Relaxed point defects in Ba2BiNbO6 (R-3)

Each is one defect in a periodic cell, named by the atoms that it adds and removes. Nearby atoms may have rearranged, and its site needn't be the most stable one. Unless it was free, the lattice is the bulk crystal's, which may come from another functional.

One O vacancy (Ba12Bi6Nb6O35, charge +2), loosely relaxed in r2SCAN:
59
Lattice="0 3.5193 9.8062 0 10.558 0 -9.1435 5.279 0" pbc="T T T"
Bi -3.023 5.277 0.017
Bi -0.009 0.064 0.089
O -7.933 8.773 1.036
O -1.452 4.054 1.131
Ba -5.926 7.015 1.248
Ba -0.067 7.18 1.166
O -4.458 9.439 1.189
Ba -3.136 12.31 1.166
O -7.584 14.7 1.221
O -1.618 9.661 1.331
O -5.862 12.435 1.346
O -4.736 4.495 1.364
O -2.838 7.074 1.448
Nb -0.036 3.543 2.475
Nb -3.045 8.812 2.47
Nb -6.096 14.074 2.455
O -1.067 2.033 2.925
O -0.355 5.205 3.444
O -6.358 5.207 3.551
O -4.446 7.829 3.556
O -3.332 10.413 3.626
O -7.498 13.125 3.578
Ba -3.175 5.377 3.713
O -1.603 8.203 3.738
O -4.657 13.479 3.712
O -7.738 8.331 3.779
Ba -6.028 10.594 3.775
Ba -9.1 15.677 3.775
Bi -6.139 7.094 4.929
Bi -9.132 12.276 4.885
Bi -3.011 12.336 4.887
O -4.549 5.858 6.145
Ba -3.05 8.853 6.121
O -7.536 11.143 6.066
O -4.62 11.575 6.102
Ba -6.012 14.059 6.108
O -5.725 8.995 6.191
O -1.481 11.242 6.239
Ba -0.002 3.548 6.296
O -1.746 6.261 6.302
O -2.864 14.149 6.313
O -8.868 14.254 6.28
O -7.838 16.97 6.366
Nb -3.078 5.303 7.364
Nb -6.077 10.574 7.369
Nb -9.109 15.84 7.367
O -6.291 12.355 8.256
O -7.426 9.64 8.442
O -3.379 6.869 8.533
Ba -0.018 7.082 8.498
O -4.527 14.83 8.543
O -1.61 4.637 8.615
Ba -6.126 7.034 8.63
O -1.293 9.735 8.587
O -4.612 10.072 8.583
Ba -3.027 12.362 8.568
O -0.204 12.465 8.629
O -7.681 15.33 8.653
Bi -6.106 14.048 9.793

Nb in place of one Bi atom (Ba12Bi5Nb7O36, charge +2), loosely relaxed in r2SCAN:
60
Lattice="0 3.5193 9.8062 0 10.558 0 -9.1435 5.279 0" pbc="T T T"
Bi -3.056 5.283 0.029
Nb -0.001 10.557 0.003
O -9.033 6.955 1.167
Ba -6.218 7.04 1.184
O -4.472 9.443 1.244
O -7.915 9.69 1.212
O -1.507 9.819 1.176
Ba -2.987 12.226 1.175
Ba -9.086 12.41 1.191
O -5.953 12.562 1.212
O -7.776 14.9 1.158
O -1.58 4.03 1.322
O -4.872 4.651 1.297
O -2.71 7.188 1.289
Nb -0.039 3.538 2.456
Nb -3.05 8.763 2.453
Nb -6.058 14.104 2.459
O -7.58 8.134 3.506
O -3.188 10.464 3.515
O -7.425 13.069 3.526
O -1.248 2.403 3.598
O -0.247 5.087 3.598
O -6.464 5.165 3.58
O -4.293 7.826 3.596
O -1.51 8.224 3.617
Ba -0.016 10.532 3.591
O -4.601 13.558 3.591
Ba -3.043 5.304 3.697
Ba -6.082 10.552 3.687
Bi -6.187 7.038 4.895
Bi 0.001 7.044 4.905
Bi -2.954 12.315 4.916
Ba -3.068 8.799 6.129
Ba -6.099 14.058 6.12
O -4.536 5.801 6.213
Ba -9.126 8.821 6.22
O -7.639 11.136 6.183
O -4.852 11.535 6.214
O -2.682 14.195 6.208
O -8.897 14.268 6.212
O -7.899 16.946 6.204
O -1.719 6.292 6.278
O -5.962 8.896 6.279
O -1.567 11.215 6.295
Nb -3.079 5.248 7.354
Nb -6.101 10.595 7.351
Nb -9.108 15.825 7.356
O -6.438 12.166 8.519
O -4.285 14.696 8.493
O -7.569 15.322 8.488
O -1.383 4.45 8.634
O -3.194 6.793 8.596
Ba -0.064 6.941 8.622
Ba -6.151 7.121 8.629
O -7.644 9.531 8.623
O -1.235 9.659 8.589
O -4.679 9.904 8.554
Ba -2.926 12.313 8.629
O -0.117 12.391 8.63
Bi -6.087 14.074 9.785

Bi in place of one Ba atom (Ba11Bi7Nb6O36, charge +3), loosely relaxed in r2SCAN:
60
Lattice="0 3.5193 9.8062 0 10.558 0 -9.1435 5.279 0" pbc="T T T"
Bi -6.007 10.576 0.032
Bi -3.022 5.253 0.107
Bi -0.113 10.585 0.087
O -1.926 9.801 1.148
Ba -6.127 7.007 1.235
O -9.066 7.271 1.166
O -7.483 14.574 1.198
O -4.731 4.567 1.273
Ba -0.031 7.122 1.327
O -8.06 9.917 1.272
Ba -3.013 12.327 1.302
O -5.668 12.466 1.302
O -2.799 7.168 1.432
O -4.697 9.396 1.373
O -1.694 4.124 1.555
Nb -9.126 8.842 2.432
Nb -6.129 14.056 2.434
Nb -3.071 8.827 2.476
O -7.551 8.125 3.433
O -7.314 12.974 3.544
O -6.133 5.094 3.61
O -3.351 10.602 3.595
Ba -3.109 5.266 3.749
O -4.343 7.843 3.677
O -1.51 8.495 3.656
Ba -6.073 10.543 3.71
O -4.402 13.409 3.675
O -1.301 2.203 3.768
O -0.271 4.997 3.758
Bi -0.236 10.626 4.232
Bi -6.157 7.026 4.863
Bi -9.142 12.329 4.917
Bi -3.088 12.314 4.879
O -8.189 16.913 5.844
O -1.668 11.017 5.886
O -8.904 14.392 5.907
Ba -0.036 3.596 6.146
Ba -3.139 8.747 6.148
O -5.945 9.04 6.105
O -4.629 11.602 6.128
Ba -6.041 14.031 6.097
O -2.816 14.02 6.141
O -1.728 6.231 6.228
O -4.535 5.838 6.268
O -7.591 11.389 6.252
Nb -3.047 5.285 7.413
Nb -6.123 10.538 7.397
Nb -9.071 15.849 7.427
O -0.327 12.218 8.321
O -7.448 15.407 8.262
O -1.154 9.453 8.37
O -1.442 4.582 8.451
O -7.399 9.618 8.499
O -4.58 9.862 8.452
O -6.169 12.208 8.497
O -3.219 6.82 8.584
Ba -9.107 12.233 8.593
Ba -3.111 12.286 8.575
O -4.273 14.722 8.55
Ba -5.99 7.131 8.67

Bi in place of one Ba atom (Ba11Bi7Nb6O36, charge +1), loosely relaxed in r2SCAN:
60
Lattice="0 3.5193 9.8062 0 10.558 0 -9.1435 5.279 0" pbc="T T T"
Bi -0.014 0.041 0.081
Bi -3.064 5.225 0.115
Bi -6.056 10.6 0.059
O -8.89 7.31 1.127
O -1.926 9.785 1.133
O -7.483 14.488 1.057
Ba -6.102 7.054 1.221
Ba -3.012 12.282 1.249
Ba -0.042 7.109 1.299
O -2.812 7.159 1.321
O -4.7 9.362 1.301
O -8.034 9.969 1.28
O -5.657 12.434 1.329
O -4.782 4.656 1.402
O -1.681 4.068 1.564
Nb -9.114 8.801 2.476
Nb -3.041 8.839 2.469
Nb -6.154 14.071 2.459
O -7.427 8.261 3.43
O -7.435 12.897 3.432
O -3.415 10.462 3.54
O -4.3 7.73 3.615
O -1.489 8.352 3.585
O -6.686 15.631 3.595
O -1.002 2.233 3.695
Ba -3.043 5.294 3.74
Ba -6.09 10.579 3.692
O -4.63 13.592 3.702
O -0.278 5.038 3.753
Bi -9.133 15.92 4.225
Bi -6.116 7.074 4.847
Bi -3.036 12.321 4.88
Bi -9.123 12.361 4.909
O -1.515 10.917 5.928
O -8.702 14.396 5.886
O -8.124 16.993 5.872
Ba -3.133 8.773 6.137
O -5.95 8.947 6.129
Ba -0.002 3.636 6.171
O -7.577 11.322 6.222
Ba -6.007 14.061 6.153
O -2.758 14.211 6.233
O -4.56 5.88 6.287
O -1.76 6.378 6.316
O -4.714 11.53 6.254
Nb -3.032 5.275 7.405
Nb -6.096 10.562 7.382
Nb -0.004 10.578 7.403
O -7.5 15.393 8.248
O -1.199 9.422 8.337
O -0.355 12.217 8.334
O -7.462 9.539 8.443
O -1.439 4.671 8.529
O -4.617 9.812 8.501
O -4.291 14.691 8.536
Ba -6.021 7.111 8.613
O -6.287 12.119 8.575
Ba -9.094 12.251 8.615
Ba -3.123 12.291 8.643
O -3.333 6.777 8.692

One Ba vacancy (Ba11Bi6Nb6O36, charge -2), loosely relaxed in r2SCAN:
59
Lattice="0 3.5193 9.8062 0 10.558 0 -9.1435 5.279 0" pbc="T T T"
Bi -0.02 10.536 0.026
Bi -6.158 10.611 0.022
O -8.757 7.481 1.133
O -7.397 14.555 1.127
Ba -6.062 6.94 1.225
Ba -0.052 7.111 1.22
O -2.003 9.779 1.158
Ba -3.013 12.39 1.225
O -1.55 4.205 1.257
O -4.635 4.375 1.25
O -2.945 7.093 1.313
O -4.77 9.234 1.334
O -7.854 10.086 1.369
O -5.646 12.308 1.367
Nb -9.115 8.845 2.441
Nb -3.118 8.807 2.419
Nb -6.053 14.028 2.423
O -6.009 5.071 3.531
O -1.344 2.724 3.562
Ba -3.057 5.28 3.644
O -0.26 5.33 3.557
O -4.48 7.729 3.647
O -1.739 8.033 3.591
O -7.618 8.35 3.629
O -3.437 10.349 3.601
O -7.261 13.013 3.589
O -4.442 13.353 3.642
Ba -6.107 10.564 3.652
Bi -0.01 7.087 4.832
Bi -6.19 7.019 4.873
Bi -2.963 12.247 4.863
Ba -3.1 8.721 6.01
O -7.68 11.059 6.047
Ba -6.022 14.035 6.027
Ba -0.053 3.554 6.121
O -1.701 6.226 6.13
O -4.575 5.854 6.205
O -5.789 8.879 6.168
O -4.838 11.577 6.157
O -2.852 14.144 6.199
O -1.655 11.004 6.513
O -8.693 14.178 6.503
O -7.902 17.052 6.473
Nb -3.038 5.247 7.333
Nb -6.155 10.563 7.309
Nb -9.112 15.832 7.398
O -3.173 6.905 8.402
O -7.497 9.473 8.401
O -6.512 12.193 8.351
O -1.431 4.651 8.471
Ba -6.034 7.097 8.549
O -4.729 10.017 8.549
Ba -0.046 7.039 8.564
Ba -3.088 12.305 8.586
O -0.396 12.298 8.641
O -4.211 14.832 8.568
O -7.55 15.517 8.725
O -1.064 9.542 8.783
Bi -2.991 8.82 9.775

One Bi vacancy (Ba12Bi5Nb6O36, charge -3), loosely relaxed in r2SCAN:
59
Lattice="0 3.5193 9.8062 0 10.558 0 -9.1435 5.279 0" pbc="T T T"
Bi -3.008 5.306 0.041
Ba -6.299 6.919 1.139
Ba -0.001 7.202 1.148
O -8.035 9.941 1.135
Ba -2.859 12.222 1.124
O -4.806 4.665 1.343
O -8.981 7.26 1.301
O -4.654 9.113 1.28
O -1.864 9.74 1.324
O -5.646 12.479 1.333
O -7.53 14.632 1.336
O -1.705 4.039 1.352
O -2.67 7.044 1.42
Nb -3.095 8.775 2.445
Nb -6.047 14.071 2.43
Nb -9.128 8.814 2.452
Ba -9.121 15.845 3.34
O -7.463 8.324 3.406
O -0.291 5.238 3.517
O -6.398 5.192 3.602
O -3.458 10.387 3.556
O -7.31 13.035 3.631
O -1.122 2.486 3.708
Ba -3.004 5.271 3.695
O -4.269 7.65 3.728
O -1.506 8.325 3.682
Ba -6.116 10.589 3.717
O -4.488 13.591 3.697
Bi -6.09 7.012 4.883
Bi 0 7.04 4.905
Bi -3.056 12.345 4.929
O -4.656 5.766 6.112
Ba -3.03 8.765 6.092
O -7.642 11.033 6.129
O -4.878 11.706 6.08
Ba -6.141 14.085 6.114
O -8.028 16.867 6.097
O -1.834 6.322 6.178
O -2.745 14.164 6.206
O -5.688 8.972 6.254
O -8.855 14.117 6.295
O -1.684 11.03 6.407
Ba -0.021 3.512 6.472
Nb -3.097 5.286 7.379
Nb -0.016 10.542 7.359
Nb -6.052 10.584 7.366
O -6.474 12.314 8.392
O -1.614 4.725 8.474
O -3.497 6.877 8.476
O -7.28 9.617 8.488
O -4.489 10.244 8.527
O -0.161 12.096 8.508
O -4.337 14.692 8.466
O -7.438 15.318 8.456
Ba -0.002 6.875 8.66
Ba -6.286 7.134 8.688
O -1.108 9.416 8.677
Ba -2.843 12.439 8.672
Bi -6.134 14.052 9.771

Bi in place of one Nb atom (Ba12Bi7Nb5O36, charge -2), loosely relaxed in r2SCAN:
60
Lattice="0 3.5193 9.8062 0 10.558 0 -9.1435 5.279 0" pbc="T T T"
Bi -6.066 10.527 0.047
Bi -3.077 5.228 0.061
Bi -0.035 10.554 0.056
O -5.196 4.579 1.091
Ba -6.14 7.019 1.15
O -7.961 9.799 1.171
O -1.853 9.92 1.216
Ba -9.141 12.255 1.195
Ba -3.102 12.277 1.201
O -1.585 3.862 1.252
O -2.644 7.157 1.343
O -4.601 9.13 1.434
O -5.829 12.393 1.383
O -7.865 14.514 1.378
O -8.747 7.11 1.514
Nb -6.164 14.101 2.425
Nb -9.142 8.797 2.451
Nb -2.978 8.773 2.475
O -0.394 5.206 3.39
O -1.278 8.359 3.522
O -3.309 10.48 3.52
O -4.543 13.744 3.471
O -6.497 5.16 3.559
O -1.18 2.516 3.733
Ba -3.001 5.296 3.748
O -7.557 8.454 3.652
Ba -6.034 10.597 3.699
O -7.287 12.953 3.687
Ba -9.14 15.895 3.707
O -3.944 7.737 3.811
Bi -6.062 7.089 4.843
Bi -9.108 12.319 4.848
Bi -3.078 12.346 4.857
Ba -0.022 3.533 6.14
O -1.793 11.172 6.091
O -4.875 11.645 6.141
O -8.731 13.988 6.14
Ba -6.083 14.075 6.127
O -7.73 17.111 6.082
O -4.672 5.816 6.232
O -1.855 6.357 6.204
Ba -3.025 8.803 6.184
O -5.707 8.916 6.194
O -7.623 11.001 6.173
O -2.77 14.232 6.228
Nb -6.077 10.536 7.344
Nb -3.065 5.298 7.369
Bi 0.001 10.556 7.351
O -1.518 4.832 8.538
O -3.435 6.92 8.516
Ba -6.115 7.031 8.525
O -7.288 9.476 8.506
O -4.467 10.019 8.476
O -6.372 12.162 8.481
O -1.41 9.282 8.626
Ba -9.12 12.299 8.57
Ba -3.058 12.317 8.583
O -0.409 12.404 8.567
O -4.269 14.746 8.57
O -7.351 15.222 8.618
